Relaxed structures from a DFT study of interstitial H near the interface of Si3N4 on the polar faces of GaN

They can include metastable forms and reference structures, such as a clean host or a free molecule. Learned potentials proposed many of the starting structures, and made any amorphous part.

A periodic cell (Ga75H22N146Si50, net moment 1 μB), relaxed in r2SCAN:
293
Lattice="11.4786 0 0 -0.4415 11.4701 0 -0.2932 -0.2245 23.9293" pbc="T T T"
H 7.189 10.376 0.014
N 10.513 0.906 0.123
H 9.796 1.599 0.497
N 0.031 6.599 0.548
N 9.14 4.485 0.701
N 3.793 2.727 0.843
N 0.735 3.545 0.826
N 6.102 5.014 0.775
N 2.186 8.841 0.835
N 10.589 9.568 0.795
N 4.34 11.097 0.789
N 1.783 0.387 0.858
N 6.896 2.039 0.853
N 3.045 5.778 0.868
N 8.293 7.412 0.928
N 5.265 8.099 0.898
N 7.425 10.456 0.994
Ga 0.499 1.635 1.312
Ga 9.275 10.897 1.271
Ga 10.919 4.85 1.428
Ga 4.731 6.29 1.422
Ga 1.772 7.026 1.37
Ga 10.141 7.803 1.36
Ga 0.871 10.16 1.4
Ga 6.538 0.323 1.476
Ga 3.43 0.9 1.486
Ga 8.553 2.663 1.46
Ga 5.604 3.23 1.451
Ga 2.547 4.096 1.466
Ga 7.807 5.634 1.464
Ga 3.921 9.354 1.5
Ga 6.991 8.666 1.556
N 0.334 1.743 3.3
N 10.092 7.856 3.321
N 9.216 10.958 3.264
N 6.519 0.227 3.427
N 3.469 0.969 3.432
N 8.707 2.577 3.43
N 5.604 3.301 3.408
N 2.535 4.019 3.411
N 10.938 4.842 3.35
N 7.844 5.593 3.389
N 4.791 6.345 3.393
N 1.675 7.102 3.356
N 3.896 9.385 3.419
N 0.808 10.13 3.371
N 6.987 8.65 3.462
Ga 1.666 0.461 3.986
Ga 10.058 1.269 3.965
Ga 6.94 2.027 4.034
Ga 0.77 3.514 3.993
Ga 9.18 4.334 4.042
Ga 6.077 5.065 4.042
Ga 3.003 5.821 3.99
Ga -0.066 6.612 4.024
Ga 8.332 7.371 4.025
Ga 2.112 8.871 4.03
Ga 10.521 9.663 3.973
Ga 7.449 10.461 4.008
Ga 3.861 2.76 4.056
Ga 5.217 8.109 4.064
Ga 4.332 11.172 4.077
N 10.075 1.243 5.944
N 10.513 9.666 5.934
N 1.67 0.474 5.96
N 6.968 2.006 5.985
N 3.876 2.763 6.001
N 0.786 3.523 5.953
N 9.197 4.314 5.979
N 6.098 5.056 5.981
N 3.005 5.82 5.955
N -0.08 6.599 5.971
N 8.326 7.369 5.965
N 5.214 8.116 5.998
N 2.117 8.89 5.977
N 7.442 10.439 5.962
N 4.326 11.174 6.017
Ga 6.541 0.221 6.622
Ga 3.427 0.981 6.632
Ga 0.359 1.745 6.624
Ga 8.745 2.513 6.587
Ga 5.644 3.271 6.621
Ga 2.551 4.041 6.61
Ga 10.969 4.808 6.608
Ga 7.862 5.585 6.589
Ga 4.765 6.321 6.61
Ga 1.698 7.101 6.6
Ga 10.089 7.897 6.605
Ga 6.991 8.65 6.583
Ga 3.88 9.386 6.622
Ga 0.794 10.167 6.621
Ga 9.205 10.934 6.61
N 8.748 2.512 8.543
N 7.865 5.586 8.52
N 1.706 7.103 8.54
N 6.987 8.644 8.526
N 6.535 0.205 8.578
N 3.433 0.981 8.586
N 0.378 1.741 8.599
N 5.65 3.256 8.566
N 2.562 4.034 8.567
N 10.985 4.805 8.556
N 4.775 6.306 8.555
N 10.099 7.92 8.554
N 3.882 9.371 8.559
N 0.807 10.163 8.594
N 9.205 10.924 8.571
Ga 9.194 4.316 9.131
Ga -0.064 6.616 9.145
Ga 8.326 7.373 9.131
Ga 5.225 8.098 9.148
Ga 10.075 1.242 9.198
Ga 6.982 1.994 9.192
Ga 3.882 2.764 9.228
Ga 6.115 5.036 9.171
Ga 3.001 5.815 9.206
Ga 2.124 8.872 9.225
Ga 7.436 10.412 9.195
Ga 4.305 11.155 9.186
Ga 1.694 0.456 9.289
Ga 0.822 3.526 9.251
Ga 10.536 9.695 9.286
N 8.342 7.389 11.044
N 10.058 1.253 11.137
N 9.192 4.352 11.055
N 6.136 4.997 11.118
N 3 5.812 11.149
N -0.064 6.646 11.063
N 5.243 8.059 11.082
N 4.27 11.104 11.12
N 6.987 1.971 11.159
N 3.888 2.767 11.18
N 0.822 3.536 11.247
N 2.143 8.84 11.18
N 7.427 10.404 11.16
N 1.712 0.439 11.272
N 10.551 9.753 11.319
Ga 6.472 0.165 11.715
Ga 8.767 2.575 11.695
Ga 10.954 4.877 11.654
Ga 7.867 5.634 11.72
Ga 4.791 6.263 11.709
Ga 10.09 7.909 11.736
Ga 6.996 8.599 11.708
Ga 5.662 3.227 11.777
Ga 1.671 7.06 11.818
Ga 3.928 9.292 11.755
Ga 3.484 0.974 11.872
Ga 0.343 1.721 11.857
Ga 2.599 4.063 11.929
Ga 9.124 11.01 11.87
Ga 0.928 10.111 12.008
H 0.194 1.53 13.393
N 6.106 -0.007 13.547
H 3.77 1.126 13.451
N 8.942 2.955 13.546
N 10.794 5.2 13.587
N 8.084 5.779 13.636
N 5.016 6.106 13.602
N 10.003 7.821 13.632
N 6.99 8.287 13.596
N 1.407 7.121 13.742
N 4.067 8.679 13.745
N 2.959 4.279 13.8
N 9.029 -0.009 13.925
N 5.586 3.135 13.864
N 1.59 9.808 13.945
H -0.011 4.536 13.999
H 6.559 3.383 14.081
Si 9.15 4.573 14.082
Si 8.406 7.421 14.15
H 4.267 9.617 14.127
Si 5.503 7.611 14.195
Si -0.213 6.835 14.265
H 0.458 2.666 14.441
Si 4.566 4.65 14.353
Si 2.395 8.327 14.479
H 9.331 10.963 14.47
Si 5.605 1.327 14.572
Si 6.964 11.168 14.615
Si 8.839 1.712 14.699
N 0.563 3.397 15.15
Si 0.919 10.592 15.233
N 7.263 1.369 15.275
Si 2.186 3.904 15.267
N 1.543 0.801 15.479
N 10.691 10.635 15.639
N 9.206 4.319 15.748
N 3.383 2.738 15.845
N 4.667 0.455 15.901
N 10.11 1.83 15.884
N 5.701 7.644 15.906
N 8.476 7.854 15.856
N 6.598 10.168 15.926
N -0.38 6.779 16.014
N 4.724 4.833 16.083
Si -0.084 0.798 16.236
Si 10.621 3.453 16.165
N 2.814 8.03 16.169
Si 3.034 1.174 16.267
H 9.051 5.109 16.361
N 1.965 5.248 16.401
Si 7.045 8.581 16.44
Si 9.813 7.574 16.894
Si 4.385 7.922 16.903
N 1.302 10.024 16.879
Si 5.279 10.86 16.916
Si 4.559 3.341 16.974
H 6.44 2.054 17.064
Si 3.463 5.391 17.2
Si 0.51 5.744 17.152
Si -0.354 10.189 17.264
N 4.254 9.573 17.527
N 11.078 4.205 17.605
Si 2.517 9.16 17.597
N 5.716 2.362 17.718
H 6.813 6.044 17.845
N 2.605 1.348 17.914
N 10.323 8.907 17.922
N -0.125 0.314 17.951
N 9.402 6.428 18.088
N 4.076 6.693 18.104
N 6.858 0.116 18.169
N 3.522 4 18.194
N 7.089 8.758 18.151
H 2.069 0.604 18.333
H 8.739 2.144 18.562
N 0.611 6.736 18.59
Si 7.931 5.99 18.8
Si 2.7 2.727 18.921
Si 7.38 10.353 18.87
Si 10.056 3.883 19.035
N 9.627 2.2 19.056
Si 5.919 1.273 19.151
Si 10.368 0.686 19.332
N 8.354 4.424 19.343
N 2.117 8.84 19.333
Si 10.572 6.5 19.374
N 8.996 10.667 19.452
Si 10.125 9.292 19.625
Si 6.509 8.121 19.719
Si 4.284 6.27 19.828
N 1.332 3.034 19.946
Si 1.61 7.26 19.943
N 4.997 -0.075 19.958
N 3.84 2.282 20.105
N 10.931 4.959 20.069
N 5.431 4.891 20.172
N 2.572 5.854 20.275
N 7.506 6.86 20.254
N 9.907 7.769 20.31
N 4.903 7.918 20.275
N 6.654 9.748 20.314
N 6.415 2.463 20.385
Si 7.113 4.041 20.444
N 2.164 0.31 20.488
Si 1.132 4.647 20.607
N -0.016 9.883 20.586
Si 1.73 10.056 20.578
Si 3.792 0.727 20.798
Si 4.9 3.357 20.767
Si 4.792 9.73 20.806
N 11.018 0.954 21.002
Si 1.155 1.6 21.005
H -0.373 10.708 21.078
Si 8.706 7.375 21.472
H 0.163 8.214 21.527
N 0.704 7.351 21.565
N 3.149 9.875 21.678
Si 7.271 10.1 21.911
N 8.374 0.301 22.043
H 7.57 0.936 22.01
N 7.342 4.307 22.184
Si 9.865 1.202 22.33
N 0.762 4.803 22.316
N 8.227 8.76 22.32
N 4.496 3.633 22.418
N 9.544 6.015 22.358
N 5.542 10.148 22.403
N 4.078 0.938 22.477
N 1.652 2.273 22.522
N 10.086 2.989 22.533
H 5.466 6.12 22.559
Si -0.167 6.216 22.652
Si 8.942 4.384 22.853
Si 0.353 3.324 23.031
Si 5.763 4.727 22.953
Si 4.064 10.83 22.967
Si 3.408 2.397 23.05
H 1.946 8.621 23.743
H 10.239 9.347 23.702
H 7.954 7.344 23.845
H 5.005 7.927 23.808

A periodic cell (Ga75H22N146Si50, net moment 1 μB), relaxed in r2SCAN:
293
Lattice="11.4786 0 0 -0.4415 11.4701 0 -0.2932 -0.2245 23.9293" pbc="T T T"
H 7.312 10.386 0.054
N 0.023 6.633 0.538
N 10.062 1.274 0.721
N 9.17 4.421 0.69
N 6.941 1.976 0.836
N 3.819 2.714 0.837
N 0.768 3.562 0.849
N 6.112 4.987 0.77
N 2.14 8.867 0.847
N 10.503 9.664 0.833
N 4.28 11.09 0.785
N 1.658 0.45 0.882
N 3.041 5.779 0.871
N 8.286 7.368 0.931
N 5.244 8.086 0.904
N 7.403 10.422 1.056
Ga 0.354 1.663 1.434
Ga 8.663 2.463 1.38
Ga 5.657 3.183 1.436
Ga 10.949 4.886 1.429
Ga 4.734 6.272 1.424
Ga 1.77 7.037 1.376
Ga 10.116 7.858 1.355
Ga 0.814 10.197 1.411
Ga 9.205 10.999 1.438
Ga 6.497 0.277 1.475
Ga 3.351 0.905 1.471
Ga 2.581 4.087 1.488
Ga 7.825 5.577 1.471
Ga 3.894 9.344 1.506
Ga 6.979 8.63 1.565
N 10.952 4.833 3.348
N 10.094 7.849 3.321
N 6.512 0.201 3.431
N 3.46 0.954 3.423
N 0.344 1.75 3.402
N 8.75 2.522 3.365
N 5.627 3.271 3.394
N 2.556 4.008 3.425
N 7.858 5.559 3.389
N 4.799 6.323 3.393
N 1.678 7.093 3.36
N 3.892 9.369 3.424
N 0.798 10.129 3.387
N 9.198 10.931 3.394
N 6.984 8.619 3.473
Ga 1.67 0.454 4.018
Ga 10.071 1.246 4.037
Ga 6.973 2.001 4.009
Ga 0.791 3.518 4.027
Ga 9.192 4.285 4.014
Ga 6.086 5.038 4.035
Ga 3.011 5.813 3.997
Ga -0.067 6.605 4.026
Ga 8.336 7.346 4.025
Ga 2.105 8.866 4.035
Ga 10.52 9.643 4.014
Ga 7.429 10.428 4.047
Ga 3.881 2.738 4.052
Ga 5.214 8.089 4.067
Ga 4.324 11.16 4.076
N 1.678 0.459 5.988
N 10.081 1.23 5.996
N 6.986 1.99 5.969
N 3.888 2.746 5.999
N 0.799 3.519 5.978
N 9.205 4.287 5.96
N 6.104 5.038 5.975
N 3.012 5.809 5.959
N -0.076 6.585 5.973
N 8.333 7.35 5.967
N 5.216 8.099 6.001
N 2.12 8.877 5.983
N 10.522 9.647 5.968
N 7.436 10.417 5.992
N 4.328 11.162 6.018
Ga 6.542 0.209 6.625
Ga 3.435 0.968 6.643
Ga 0.371 1.736 6.645
Ga 8.749 2.5 6.606
Ga 5.657 3.252 6.614
Ga 2.566 4.029 6.618
Ga 10.971 4.795 6.611
Ga 7.872 5.562 6.579
Ga 4.774 6.305 6.611
Ga 1.702 7.088 6.603
Ga 10.093 7.878 6.618
Ga 6.992 8.625 6.593
Ga 3.884 9.372 6.624
Ga 0.802 10.153 6.642
Ga 9.205 10.913 6.629
N 7.874 5.57 8.513
N 1.713 7.089 8.543
N 6.993 8.627 8.533
N 6.539 0.195 8.581
N 3.441 0.969 8.595
N 0.387 1.731 8.616
N 8.752 2.502 8.556
N 5.659 3.242 8.56
N 2.573 4.022 8.573
N 10.989 4.793 8.559
N 4.783 6.292 8.555
N 10.105 7.905 8.564
N 3.889 9.358 8.561
N 0.815 10.151 8.611
N 9.21 10.91 8.586
Ga 9.2 4.306 9.137
Ga -0.056 6.603 9.149
Ga 8.331 7.356 9.133
Ga 5.231 8.085 9.149
Ga 10.082 1.23 9.204
Ga 6.986 1.982 9.198
Ga 3.892 2.753 9.231
Ga 6.124 5.022 9.167
Ga 3.01 5.803 9.206
Ga 2.132 8.858 9.23
Ga 7.44 10.398 9.197
Ga 4.311 11.142 9.19
Ga 1.704 0.446 9.3
Ga 0.83 3.517 9.255
Ga 10.542 9.681 9.295
N 8.349 7.378 11.045
N 10.064 1.244 11.142
N 9.199 4.345 11.057
N 6.144 4.986 11.114
N 3.009 5.802 11.149
N -0.056 6.635 11.066
N 5.25 8.049 11.082
N 4.276 11.093 11.124
N 6.992 1.96 11.161
N 3.897 2.757 11.182
N 2.152 8.828 11.181
N 7.432 10.394 11.161
N 1.72 0.43 11.284
N 0.83 3.528 11.251
N 10.558 9.743 11.325
Ga 6.479 0.153 11.716
Ga 8.772 2.566 11.692
Ga 10.962 4.868 11.656
Ga 7.872 5.624 11.723
Ga 4.801 6.254 11.706
Ga 10.097 7.899 11.736
Ga 7.003 8.589 11.707
Ga 5.671 3.218 11.778
Ga 1.68 7.049 11.818
Ga 3.936 9.281 11.757
Ga 3.495 0.965 11.876
Ga 0.349 1.713 11.861
Ga 2.608 4.054 11.928
Ga 9.129 11 11.872
Ga 0.937 10.099 12.008
H 0.192 1.528 13.397
N 6.112 -0.02 13.545
H 3.797 1.128 13.456
N 8.938 2.953 13.54
N 10.8 5.194 13.587
N 8.089 5.775 13.638
N 5.03 6.1 13.597
N 10.012 7.814 13.632
N 6.999 8.284 13.596
N 1.416 7.111 13.741
N 4.079 8.669 13.743
N 2.972 4.275 13.796
N 9.033 -0.016 13.919
N 5.598 3.13 13.86
N 1.61 9.797 13.934
H -0.004 4.531 13.999
H 6.572 3.374 14.076
Si 9.154 4.567 14.08
Si 8.415 7.417 14.149
H 4.277 9.607 14.125
Si 5.514 7.605 14.193
Si 4.58 4.645 14.347
Si -0.205 6.828 14.262
H 0.475 2.667 14.43
Si 2.406 8.316 14.474
H 9.339 10.959 14.461
Si 5.607 1.318 14.564
Si 6.971 11.161 14.612
Si 8.842 1.706 14.688
N 0.579 3.393 15.145
Si 0.937 10.585 15.216
N 7.269 1.363 15.269
Si 2.201 3.901 15.264
N 1.56 0.795 15.456
N 10.707 10.625 15.606
N 9.214 4.312 15.746
N 3.399 2.735 15.839
N 4.675 0.449 15.898
N 10.124 1.827 15.855
N 5.709 7.641 15.903
N 8.484 7.851 15.854
N 6.606 10.166 15.926
N -0.367 6.779 16.01
N 4.742 4.83 16.074
Si -0.073 0.791 16.2
Si 10.634 3.447 16.154
N 2.821 8.025 16.166
Si 3.045 1.17 16.256
H 9.069 5.108 16.353
N 1.979 5.244 16.4
Si 7.053 8.58 16.438
Si 9.824 7.574 16.888
Si 4.393 7.921 16.898
N 1.309 10.021 16.865
Si 5.287 10.858 16.916
Si 4.581 3.337 16.963
H 6.454 2.04 17.057
Si 0.521 5.742 17.145
Si 3.482 5.386 17.191
Si -0.351 10.189 17.239
N 4.258 9.571 17.523
N 11.09 4.21 17.59
Si 2.523 9.16 17.587
N 5.734 2.357 17.712
H 6.819 6.041 17.814
N -0.126 0.314 17.907
N 2.608 1.348 17.899
N 10.33 8.91 17.911
N 9.409 6.427 18.08
N 4.088 6.689 18.097
N 7.092 8.757 18.149
N 6.86 0.11 18.172
N 3.549 3.998 18.186
H 2.06 0.611 18.316
H 8.714 2.164 18.466
N 0.611 6.723 18.594
Si 7.931 5.991 18.775
Si 2.728 2.724 18.905
Si 7.383 10.353 18.879
N 9.601 2.21 18.961
Si 10.047 3.884 18.998
Si 5.925 1.272 19.154
Si 10.363 0.715 19.276
N 8.354 4.431 19.328
N 2.115 8.839 19.322
Si 10.57 6.494 19.373
N 9.001 10.681 19.438
Si 10.126 9.302 19.611
Si 6.508 8.116 19.709
Si 4.288 6.268 19.819
N 1.373 3.052 19.928
Si 1.613 7.263 19.933
N 5.01 -0.092 19.959
N 3.874 2.262 20.079
N 10.921 4.939 20.068
N 5.433 4.891 20.169
N 7.503 6.848 20.231
N 2.577 5.859 20.267
N 9.904 7.775 20.301
N 4.903 7.912 20.27
N 6.664 9.732 20.321
N 6.43 2.469 20.379
Si 7.113 4.048 20.424
N 2.178 0.312 20.476
Si 1.146 4.65 20.584
N -0.017 9.895 20.575
Si 1.729 10.059 20.566
Si 3.806 0.715 20.791
Si 4.914 3.35 20.756
Si 4.79 9.717 20.806
N 11.018 1.033 20.887
Si 1.161 1.609 20.962
H -0.364 10.738 21.041
Si 8.696 7.362 21.45
H 0.16 8.214 21.521
N 0.701 7.35 21.555
N 3.138 9.864 21.671
Si 7.252 10.034 21.938
N 8.424 0.17 22.15
N 7.341 4.33 22.172
N 0.771 4.8 22.3
N 9.554 6.017 22.345
N 8.188 8.687 22.345
H 7.671 0.825 22.382
Si 10.007 0.919 22.437
N 4.51 3.622 22.408
N 5.526 10.108 22.414
N 4.102 0.922 22.469
N 1.706 2.271 22.491
H 5.45 6.119 22.566
Si -0.153 6.221 22.649
N 10.136 2.925 22.693
Si 8.908 4.464 22.859
Si 3.442 2.379 23.044
Si 5.755 4.726 22.95
Si 4.052 10.806 22.964
Si 0.484 3.328 23.065
H 9.926 2.702 23.666
H 10.132 9.472 23.742
H 7.939 7.322 23.85
H 4.99 7.922 23.814
H 1.903 8.648 23.755

A periodic cell (Ga75H22N146Si50, charge +1), relaxed in r2SCAN:
293
Lattice="11.4786 0 0 -0.4415 11.4701 0 -0.2932 -0.2245 23.9293" pbc="T T T"
H 7.197 10.366 0.012
N 10.351 1.011 0.259
H 9.51 1.579 0.413
N 0.031 6.61 0.548
N 9.153 4.463 0.707
N 1.717 0.414 0.836
N 6.939 2.024 0.816
N 3.798 2.722 0.833
N 0.733 3.554 0.828
N 6.114 5.007 0.764
N 2.179 8.856 0.826
N 10.577 9.588 0.778
N 4.325 11.108 0.784
N 3.045 5.781 0.856
N 8.3 7.422 0.913
N 5.26 8.098 0.888
N 7.414 10.451 0.996
Ga 0.456 1.667 1.349
Ga 9.257 10.873 1.306
Ga 5.591 3.223 1.424
Ga 10.95 4.882 1.433
Ga 4.729 6.289 1.415
Ga 1.78 7.037 1.367
Ga 10.148 7.818 1.358
Ga 0.861 10.173 1.392
Ga 6.527 0.307 1.474
Ga 3.387 0.899 1.464
Ga 8.403 2.865 1.517
Ga 2.554 4.1 1.464
Ga 7.802 5.67 1.455
Ga 3.917 9.356 1.494
Ga 6.98 8.661 1.555
N 0.337 1.753 3.316
N 10.954 4.848 3.348
N 1.684 7.105 3.349
N 10.097 7.858 3.314
N 9.214 10.953 3.275
N 6.524 0.226 3.415
N 3.465 0.966 3.41
N 8.75 2.565 3.359
N 5.625 3.287 3.379
N 2.548 4.018 3.404
N 7.856 5.583 3.375
N 4.799 6.339 3.382
N 3.902 9.384 3.41
N 0.809 10.134 3.361
N 6.99 8.643 3.456
Ga 1.672 0.46 3.994
Ga 10.082 1.248 3.986
Ga 6.949 2.013 4.032
Ga 3.871 2.753 4.046
Ga 0.787 3.521 4.006
Ga 9.207 4.342 4.043
Ga 6.082 5.059 4.034
Ga 3.011 5.822 3.991
Ga -0.054 6.621 4.028
Ga 8.338 7.37 4.026
Ga 2.117 8.874 4.028
Ga 10.529 9.658 3.982
Ga 7.446 10.45 4.016
Ga 5.218 8.104 4.063
Ga 4.329 11.171 4.069
N 10.077 1.242 5.942
N 3.011 5.819 5.949
N 10.518 9.665 5.934
N 1.675 0.473 5.959
N 6.986 2.006 5.966
N 3.887 2.759 5.986
N 0.795 3.523 5.954
N 9.204 4.304 5.965
N 6.104 5.05 5.967
N -0.074 6.599 5.967
N 8.333 7.365 5.959
N 5.219 8.113 5.991
N 2.122 8.89 5.971
N 7.445 10.435 5.959
N 4.332 11.175 6.005
Ga 6.546 0.218 6.622
Ga 3.433 0.98 6.633
Ga 0.368 1.745 6.631
Ga 8.754 2.511 6.6
Ga 5.652 3.268 6.618
Ga 2.562 4.039 6.612
Ga 10.978 4.808 6.611
Ga 7.867 5.58 6.587
Ga 4.772 6.318 6.61
Ga 1.705 7.101 6.603
Ga 10.095 7.895 6.61
Ga 6.994 8.644 6.587
Ga 3.885 9.385 6.622
Ga 0.8 10.165 6.628
Ga 9.207 10.928 6.617
N 8.753 2.51 8.543
N 7.871 5.582 8.513
N 1.712 7.101 8.538
N 6.992 8.641 8.523
N 6.541 0.205 8.571
N 3.438 0.979 8.581
N 0.381 1.74 8.597
N 5.657 3.252 8.556
N 2.569 4.031 8.563
N 10.988 4.803 8.552
N 4.782 6.302 8.55
N 10.104 7.918 8.553
N 3.887 9.369 8.554
N 0.811 10.161 8.593
N 9.209 10.923 8.57
Ga 9.199 4.315 9.137
Ga -0.058 6.615 9.148
Ga 8.33 7.37 9.133
Ga 5.229 8.096 9.149
Ga 10.081 1.239 9.204
Ga 6.986 1.992 9.197
Ga 3.888 2.762 9.229
Ga 6.121 5.033 9.171
Ga 3.007 5.812 9.207
Ga 2.13 8.87 9.229
Ga 7.44 10.409 9.197
Ga 4.31 11.152 9.187
Ga 1.7 0.454 9.291
Ga 0.828 3.524 9.253
Ga 10.541 9.693 9.291
N 8.345 7.386 11.043
N 10.062 1.251 11.138
N 9.196 4.349 11.056
N 6.14 4.994 11.115
N 3.004 5.809 11.148
N -0.06 6.643 11.063
N 5.246 8.056 11.081
N 4.274 11.102 11.118
N 6.991 1.969 11.159
N 3.893 2.764 11.178
N 0.826 3.534 11.245
N 2.147 8.839 11.18
N 7.43 10.402 11.159
N 1.715 0.437 11.27
N 10.554 9.751 11.319
Ga 6.475 0.162 11.717
Ga 8.771 2.572 11.699
Ga 10.959 4.875 11.657
Ga 7.87 5.631 11.723
Ga 4.795 6.26 11.71
Ga 10.093 7.906 11.738
Ga 6.999 8.596 11.709
Ga 5.666 3.225 11.781
Ga 1.675 7.057 11.819
Ga 3.932 9.29 11.758
Ga 3.488 0.972 11.873
Ga 0.348 1.718 11.859
Ga 2.603 4.06 11.93
Ga 9.126 11.008 11.874
Ga 0.931 10.109 12.01
H 0.2 1.522 13.395
N 6.108 -0.009 13.547
H 3.766 1.124 13.451
N 8.946 2.952 13.549
N 10.797 5.199 13.588
N 8.086 5.777 13.637
N 5.019 6.103 13.602
N 10.006 7.821 13.633
N 6.992 8.285 13.597
N 1.41 7.12 13.742
N 4.069 8.677 13.745
N 2.961 4.274 13.801
N 9.032 -0.012 13.926
N 5.588 3.133 13.865
N 1.589 9.808 13.947
H -0.009 4.535 14.002
H 6.562 3.381 14.084
Si 9.152 4.571 14.084
Si 8.409 7.42 14.149
H 4.27 9.616 14.128
Si 5.505 7.608 14.195
Si -0.211 6.833 14.266
H 0.457 2.664 14.443
Si 4.568 4.648 14.354
Si 2.396 8.327 14.479
H 9.333 10.961 14.471
Si 5.608 1.325 14.573
Si 6.967 11.165 14.615
Si 8.841 1.709 14.703
N 0.563 3.395 15.152
Si 0.917 10.591 15.236
N 7.264 1.365 15.278
Si 2.187 3.9 15.268
N 1.541 0.799 15.486
N 10.689 10.633 15.649
N 3.383 2.735 15.849
N 9.208 4.319 15.75
N 4.668 0.452 15.902
N 10.108 1.828 15.894
N 5.703 7.64 15.907
N 8.478 7.852 15.857
N 6.599 10.165 15.927
N -0.378 6.778 16.016
N 4.725 4.83 16.085
Si -0.085 0.797 16.244
Si 10.621 3.452 16.167
N 2.815 8.03 16.171
Si 3.035 1.171 16.27
H 9.05 5.109 16.362
N 1.965 5.245 16.403
Si 7.047 8.578 16.438
Si 9.814 7.573 16.894
Si 4.386 7.92 16.902
N 1.304 10.023 16.884
Si 5.279 10.856 16.913
Si 4.558 3.338 16.976
H 6.439 2.051 17.062
Si 3.463 5.388 17.199
Si 0.511 5.743 17.151
Si -0.352 10.186 17.27
N 4.257 9.57 17.532
N 11.079 4.202 17.61
Si 2.521 9.159 17.595
N 5.717 2.358 17.721
H 6.809 6.043 17.848
N 2.608 1.344 17.919
N 10.324 8.905 17.929
N -0.125 0.31 17.964
N 9.401 6.428 18.09
N 4.076 6.691 18.105
N 6.866 0.111 18.169
N 3.522 3.998 18.199
N 7.093 8.753 18.152
H 2.062 0.602 18.331
H 8.751 2.136 18.576
N 0.611 6.732 18.595
Si 7.931 5.988 18.797
Si 2.691 2.726 18.92
Si 7.383 10.348 18.869
Si 10.059 3.88 19.036
Si 5.93 1.266 19.144
N 9.631 2.195 19.084
Si 10.368 0.676 19.342
N 8.354 4.421 19.341
N 2.117 8.839 19.336
Si 10.57 6.499 19.372
N 8.996 10.662 19.468
Si 10.127 9.287 19.628
Si 6.508 8.117 19.715
Si 4.281 6.27 19.825
N 1.317 3.029 19.947
Si 1.611 7.259 19.941
N 4.997 -0.072 19.957
N 3.817 2.292 20.123
N 10.925 4.96 20.077
N 5.433 4.891 20.179
N 2.571 5.852 20.278
N 7.504 6.857 20.256
N 9.909 7.765 20.317
N 4.902 7.917 20.278
N 6.653 9.746 20.314
N 6.408 2.46 20.384
Si 7.109 4.037 20.433
N 2.16 0.308 20.496
Si 1.13 4.647 20.602
N -0.016 9.878 20.594
Si 1.73 10.053 20.578
Si 3.79 0.731 20.792
Si 4.897 3.357 20.761
Si 4.791 9.728 20.801
N 11.015 0.946 21.038
Si 1.156 1.6 21.011
H -0.375 10.693 21.099
Si 8.701 7.376 21.468
H 0.166 8.219 21.53
N 0.706 7.354 21.571
N 3.151 9.873 21.68
Si 7.268 10.094 21.908
H 7.557 0.931 22.039
N 8.37 0.306 22.056
N 7.345 4.3 22.181
Si 9.841 1.233 22.321
N 0.762 4.807 22.317
N 8.226 8.758 22.327
N 4.503 3.635 22.419
N 9.542 6.014 22.37
N 5.544 10.15 22.406
N 4.08 0.939 22.474
N 1.656 2.279 22.526
N 10.083 2.997 22.538
H 5.478 6.132 22.56
Si -0.163 6.222 22.646
Si 8.945 4.389 22.83
Si 5.766 4.734 22.935
Si 3.41 2.401 23.035
Si 0.365 3.332 23.032
Si 4.062 10.829 22.957
H 1.941 8.632 23.733
H 10.212 9.356 23.686
H 7.96 7.371 23.832
H 5.001 7.928 23.797
